Relaxed structures from a DFT study of these cases:
- solid SiH3I; molecular crystal, 4 formula units per primitive cell
- gaseous SiH3I; 4 formula units per primitive cell

They can include metastable forms, forms that only their symmetry keeps from distorting, and reference structures, such as a clean host or a free molecule. Many lattices were held, and may come from another functional.

The crystal (SiH3I), relaxed in rev-vdW-DF2 with the lattice free:
{"group": "P2_1/c", "cell": {"a": 4.5, "b": 8.287, "c": 10.491, "beta": 102.52}, "sites": [["H", "4e", 0.2234, 0.0153, 0.2725], ["H", "4e", 0.3312, 0.1671, 0.6971], ["H", "4e", 0.4108, 0.5389, 0.3717], ["I", "4e", 0.1347, 0.73, 0.0568], ["Si", "4e", 0.4427, 0.5705, 0.7089]]}

A free molecule (3 H, 1 I and 1 Si atoms), relaxed in rev-vdW-DF2:
5
pbc="F F F"
H 0.781 0.929 -0.991
H -0.637 -1.063 -0.96
H 1.152 -0.809 0.688
I -1.43 1.04 1.392
Si 0.133 -0.097 -0.13
